Relaxed structures: amorphous Co44B27Nb15Fe14

A learned potential made each cell by melting and quenching, and DFT then relaxed it at 0 K.

A cell of the glass, with its volume free (27 B, 44 Co, 14 Fe and 15 Nb atoms), relaxed in r2SCAN:
100
Lattice="10.1626 0 0 0 10.1626 0 0 0 10.1626" pbc="T T T"
Fe 4.64 1.471 0.233
Co 2.359 5.062 0.191
Nb 7.236 2.357 0.33
B 3.205 3.088 0.604
Co 8.771 6.562 0.567
Co 9.316 9.014 0.679
Nb 0.858 2.861 0.84
Co 9.285 1.061 0.882
B 8.877 4.323 0.968
Fe 6.361 6.562 1.095
Co 3.664 9.657 1.147
B 2.281 8.105 1.177
Fe 6.48 10.128 1.275
Fe 1.286 10.048 1.457
Co 3.807 6.706 1.606
B 1.849 6.533 1.75
Co 0.4 5.16 1.803
Co 4.877 3.132 1.895
Co 2.811 1.713 2.044
Fe 7.011 4.47 2.019
Co 7.823 8.137 2.13
B 5.082 5.341 2.311
B 8.004 1.163 2.407
Co 0.204 7.691 2.414
Co 8.946 2.99 2.477
Co 5.323 8.369 2.479
Nb 2.813 4.503 2.576
Fe 4.718 0.565 2.976
Co 8.743 5.879 2.982
Fe 9.574 10.023 2.978
Co 6.57 2.221 3.215
Nb 2.495 8.181 3.535
Co 0.992 2.371 3.583
Fe 7.11 9.776 3.771
B 8.69 8.051 3.917
Fe 2.478 0.453 4.006
Co 5.538 4.376 3.951
Co 4.227 6.468 3.994
Nb 6.629 6.793 3.971
B 7.575 3.884 4.055
Co 9.791 4.156 4.349
Co 1.081 6.116 4.371
Nb 3.813 2.748 4.505
B 5.808 1.111 4.689
Nb 8.612 1.675 4.808
B 2.878 5.19 4.791
B 0.615 0.722 4.87
B 1.623 3.95 4.855
Fe 0.115 8.856 4.867
Nb 4.901 8.932 5.171
B 4.439 5.19 5.601
Nb 8.941 6.287 5.624
Co 6.33 2.866 5.707
B 8.309 3.782 5.712
B 6.279 4.974 5.666
B 1.106 7.519 5.931
Fe 7.823 8.681 5.882
Co 1.892 2.002 6.034
Co 3.018 6.936 5.996
Co 4.265 0.986 6.108
Fe 6.737 0.512 6.369
Co 5.549 6.737 6.393
Co 2.733 4.339 6.544
Nb 2.092 9.688 6.468
Co 9.901 0.669 6.779
B 3.89 2.773 6.949
Nb 0.135 3.604 6.929
Co 7.479 4.707 7.211
Co 0.979 6.04 7.242
B 4.123 8.078 7.301
Co 9.883 8.238 7.321
Co 7.956 2.296 7.356
Co 5.105 4.32 7.388
Co 5.979 8.89 7.71
B 3.054 1.447 7.753
B 1.266 1.492 7.912
B 7.745 7.947 7.886
Co 5.492 1.836 8.148
Co 2.265 7.987 8.061
Co 3.491 5.906 8.176
Fe 8.857 6.217 8.276
B 6.631 3.473 8.524
B 1.787 4.732 8.475
Co 6.257 6.468 8.54
Co 3.913 9.918 8.53
Nb 8.077 0.121 8.638
Co 3.099 3.261 8.747
B 8.556 3.617 8.69
Co 9.842 2.038 8.938
Fe 0.494 9.8 8.999
B 9.02 8.129 9.133
B 5.743 10.031 9.434
Co 10.118 4.646 9.472
Co 2.245 1.094 9.7
Nb 4.412 7.736 9.712
Co 7.514 4.873 9.759
Nb 0.903 7.076 9.78
B 2.333 9.076 9.803
Co 7.064 8.324 9.912
Nb 4.931 4.593 10.076

A cell of the glass, with its volume free (27 B, 44 Co, 14 Fe and 15 Nb atoms), relaxed in r2SCAN:
100
Lattice="10.1557 0 0 0 10.1557 0 0 0 10.1557" pbc="T T T"
Co 2.113 4.657 0.011
Co 0.144 3.436 0.062
B 5.201 2.827 0.355
B 8.587 6.024 0.375
Nb 10.053 8.014 0.425
B 3.901 5.497 0.458
Co 2.426 9.329 0.72
Fe 7.022 8.014 0.773
B 0.279 1.559 0.858
Nb 6.236 5.217 0.876
Co 7.164 2.643 1.133
Co 0.414 5.747 1.164
Nb 4.384 7.652 1.255
Nb 8.263 0.195 1.368
Co 3.738 3.627 1.376
B 9.121 2.467 1.499
B 0.624 10.042 1.474
Co 5.092 1.325 1.612
Co 8.659 4.455 1.887
B 3.896 9.88 2.036
Fe 2.777 5.562 2.247
Co 8.484 6.824 2.203
Co 1.69 7.575 2.246
Fe 2.841 1.636 2.362
Nb 0.952 3.544 2.453
Co 5.872 9.463 2.601
B 6.721 1.268 2.776
Co 0.136 1.19 2.937
B 7.619 8.532 2.931
Nb 5.603 3.399 3.003
Fe 9.755 8.843 3.035
Fe 1.994 9.739 3.121
Co 6.174 7.124 3.214
Co 8.221 2.575 3.415
B 3.121 3.631 3.36
Co 0.367 5.954 3.517
Co 3.849 8.144 3.732
Co 7.364 5.227 3.767
Co 4.119 0.462 4.021
Co 4.417 5.458 4.045
B 2.523 6.605 3.958
Nb 8.109 0.167 4.488
B 0.429 0.045 4.606
Fe 1.147 7.987 4.641
Co 6.122 1.616 4.688
Nb 8.608 7.257 4.737
Fe 9.44 4.252 4.842
Nb 1.895 2.017 4.864
Co 2.191 4.801 4.905
Co 5.943 9.015 4.924
Co 4.144 3.025 5.01
B 7.992 2.582 5.387
Co 6.519 3.924 5.542
Co 2.343 9.691 5.515
B 4.128 8.963 5.583
Nb 5.715 6.672 5.829
Co 3.076 7.141 5.863
Fe 9.65 1.545 6.059
Co 0.526 6.286 6.116
Co 9.865 9.139 6.165
Co 4.572 0.758 6.373
Co 4.262 4.83 6.542
Co 0.851 3.85 6.563
Fe 8.087 5.623 6.577
B 6.46 10.04 6.6
B 5.188 2.899 6.738
Co 7.536 8.386 6.674
Co 6.988 1.754 6.911
B 8.246 0.1 7.148
Fe 3.041 2.748 7.246
Co 8.654 3.528 7.168
B 9.26 7.346 7.179
Fe 1.772 0.644 7.322
Co 5.055 8.543 7.392
Co 2.394 5.496 7.655
B 9.943 0.315 7.785
B 3.471 7.204 7.788
Co 6.293 4.47 7.88
Nb 1.403 8.216 7.886
B 3.635 0.84 8.142
Co 0.482 2.303 8.186
Co 5.213 1.913 8.528
B 1.679 3.798 8.522
Co 9.02 8.843 8.546
Nb 10.1 5.624 8.669
Nb 7.309 6.857 8.669
Co 6.71 9.886 8.741
Fe 4.798 6.38 8.937
Fe 4.214 4.064 9.043
B 2.597 9.915 8.999
Nb 8.469 1.691 9.095
B 3.601 8.344 9.148
B 5.487 8.324 9.386
B 6.498 3.243 9.46
Co 8.142 4.321 9.544
Co 0.59 0.192 9.608
Nb 2.562 1.97 9.933
Fe 4.58 10.079 9.93
Co 2.296 6.896 9.969
B 6.315 1.269 10.087

A cell of the glass, with its volume free (27 B, 44 Co, 14 Fe and 15 Nb atoms), relaxed in r2SCAN:
100
Lattice="10.18 0 0 0 10.18 0 0 0 10.18" pbc="T T T"
B 5.256 1.013 0.101
Co 2.312 1.307 0.143
B 0.212 8.816 0.349
Co 2.304 3.433 0.814
Co 8.37 3.986 0.788
Nb 3.764 9.316 0.798
Co 6.41 2.604 1.029
Fe 2.133 5.986 1.116
Nb 9.366 6.843 1.051
B 6.068 8.307 1.112
Co 6.916 6.457 1.219
B 1.244 10.048 1.165
Co 0.264 4.526 1.349
Co 6.703 0.156 1.379
Fe 8.677 1.699 1.415
Nb 4.397 4.416 1.681
B 6.712 4.554 1.744
Fe 4.534 1.68 1.945
Fe 0.814 1.875 1.948
B 7.746 8.523 1.919
Co 9.424 9.679 1.927
Co 4.497 7.21 2.08
Co 1.463 8.163 2.064
Co 2.609 0.42 2.571
B 2.785 2.477 2.633
B 9.542 3.467 2.77
Co 5.069 9.78 2.901
Co 8.38 5.225 3.03
Co 1.576 3.961 3.181
Co 0.529 6.076 3.336
Co 6.475 7.882 3.279
Nb 7.088 2.917 3.381
Co 3.072 6.031 3.383
Fe 5.907 5.452 3.515
Co 9.002 7.831 3.602
Fe 3.28 8.563 3.677
Co 9.647 1.712 3.768
Nb 7.739 0.072 4.006
B 1.709 7.426 4.123
Co 5.05 1.579 4.247
Fe 3.733 3.689 4.201
Nb 0.727 9.721 4.16
B 7.564 6.52 4.422
Co 2.06 1.883 4.51
B 3.202 0.26 4.555
Co 9.908 3.966 4.791
B 9.276 6.017 4.792
B 4.315 5.487 4.995
B 7.348 8.211 5.093
B 8.557 2.324 5.227
Co 1.844 5.289 5.324
Nb 5.231 9.367 5.299
Co 5.597 3.898 5.545
Co 5.83 6.703 5.516
B 8.986 8.804 5.547
Fe 7.769 4.665 5.584
Fe 3.332 7.164 5.595
Co 0.448 7.444 5.638
B 2.439 3.327 5.972
Fe 6.74 1.804 6.076
Co 9.145 0.661 6.171
Fe 3.903 1.697 6.25
B 0.25 9.297 6.374
Fe 1.001 1.86 6.596
Co 8.083 6.929 6.558
Nb 2.535 9.471 6.634
Co 9.94 5.551 6.753
Co 3.673 4.763 6.865
Co 9.005 3.039 7.057
Nb 7.288 9.364 7.193
B 7.071 3.593 7.269
Co 1.253 4.192 7.412
Fe 4.906 7.544 7.412
Co 6.05 5.381 7.509
B 4.812 9.53 7.511
B 5.655 0.845 7.593
B 0.472 0.081 7.77
Co 5.313 2.911 7.777
Nb 2.186 6.789 7.945
B 9.341 1.282 8.039
Co 2.807 2.698 8.137
Nb 9.793 8.053 8.275
B 1.875 0.948 8.397
Nb 8.387 5.084 8.62
Co 3.897 0.645 8.688
B 4.582 4.535 8.707
B 3.74 8.672 8.676
Co 7.109 7.256 8.991
Nb 7.362 1.836 9.069
Co 2.773 4.822 9.32
Co 0.431 5.653 9.333
Co 1.869 9.239 9.302
Fe 5.84 9.398 9.317
Nb 0.271 2.977 9.43
Co 10.012 0.482 9.771
Co 6.214 4.543 9.849
Nb 4.685 6.713 9.81
Co 4.374 2.809 9.918
B 1.133 7.452 10.048
Co 8.11 9.103 10.059

A cell of the glass, with its volume free (27 B, 44 Co, 14 Fe and 15 Nb atoms), relaxed in r2SCAN:
100
Lattice="10.168 0 0 0 10.168 0 0 0 10.168" pbc="T T T"
Co 5.294 6.445 0.008
Co 3.146 7.498 0.089
Fe 9.072 7.724 0.132
Co 4.675 0.745 0.199
Co 3.216 2.827 0.207
B 5.228 2.765 0.398
B 9.756 5.092 0.512
Fe 1.099 6.45 0.538
B 6.976 7.407 0.513
Co 9.023 2.465 0.646
Fe 9.251 0.01 0.796
Co 1.403 1.258 0.89
B 5.378 4.522 0.991
Co 0.954 3.758 1.074
Co 3.429 5.133 1.19
Co 5.296 8.705 1.359
Nb 6.789 1.083 1.526
B 3.396 1.442 1.597
B 9.041 4.182 1.871
Nb 2.721 9.322 1.933
Co 6.959 3.77 1.961
Co 8.504 6.134 1.983
B 4.062 7.135 1.955
Co 0.298 8.071 2.029
B 2.346 6.735 2.07
Fe 6.027 6.205 2.225
Co 7.616 8.45 2.231
B 0.529 10.026 2.179
Co 4.733 3.038 2.334
Fe 2.448 2.956 2.774
Co 0.503 1.707 2.879
Co 8.624 2.485 3.001
Co 4.448 0.649 3.095
B 6.14 9.761 3.241
Nb 0.735 5.077 3.256
B 7.456 6.795 3.64
Nb 8.647 0.083 3.734
B 5.841 4.12 3.725
Nb 3.622 5.292 3.682
Co 4.454 8.3 3.77
Co 1.936 7.357 3.893
Fe 9.352 7.439 3.944
Co 6.387 2.043 3.974
Fe 0.899 9.576 4.13
B 3.101 9.877 4.223
Nb 8.19 4.566 4.268
Co 2.103 1.409 4.648
Co 5.808 6.018 4.63
Fe 6.84 8.456 4.628
B 1.895 3.686 4.788
B 7.941 2.336 5.124
Co 9.939 2.27 5.096
Nb 4.177 2.773 5.052
B 3.601 7.063 5.064
B 0.4 4.24 5.516
B 0.735 7.964 5.489
Nb 5.123 0.083 5.644
Co 2.635 8.709 5.689
Co 9.816 6.161 5.851
Co 9.023 8.631 5.943
Co 7.812 0.499 6.002
Co 6.387 3.883 5.985
B 4.358 5.815 6.019
Fe 7.579 6.695 5.987
B 6.403 1.938 6.138
Nb 2.013 5.994 6.337
Fe 4.928 7.782 6.395
Nb 0.591 0.239 6.641
Co 3.124 0.708 6.723
Co 3.861 4.294 7.026
Nb 1.648 2.82 7.07
Co 6.868 8.741 7.104
B 0.1 4.614 7.21
Nb 8.515 2.503 7.428
Co 5.942 5.805 7.44
Co 8.285 5.012 7.475
Fe 0.384 8.015 7.587
Fe 2.898 8.698 7.933
Nb 4.781 2.271 7.987
B 6.596 3.969 7.997
Co 6.488 0.575 8.158
Co 3.876 6.481 8.175
Co 8.848 9.654 8.252
B 4.327 0.037 8.356
Co 7.611 7.204 8.569
Co 10.024 6.147 8.69
B 1.852 7.025 8.664
Co 2.487 0.87 8.96
Co 0.031 1.257 8.981
Co 9.99 3.797 9.018
Fe 5.32 8.449 8.961
Nb 2.228 4.772 9.063
Co 4.907 4.372 9.259
B 8.098 1.073 9.456
B 1.367 2.617 9.502
Co 6.861 2.677 9.557
Fe 1.077 9.108 9.689
B 3.511 9.416 9.811
Nb 7.584 5.044 9.938
Co 7.233 9.346 9.994
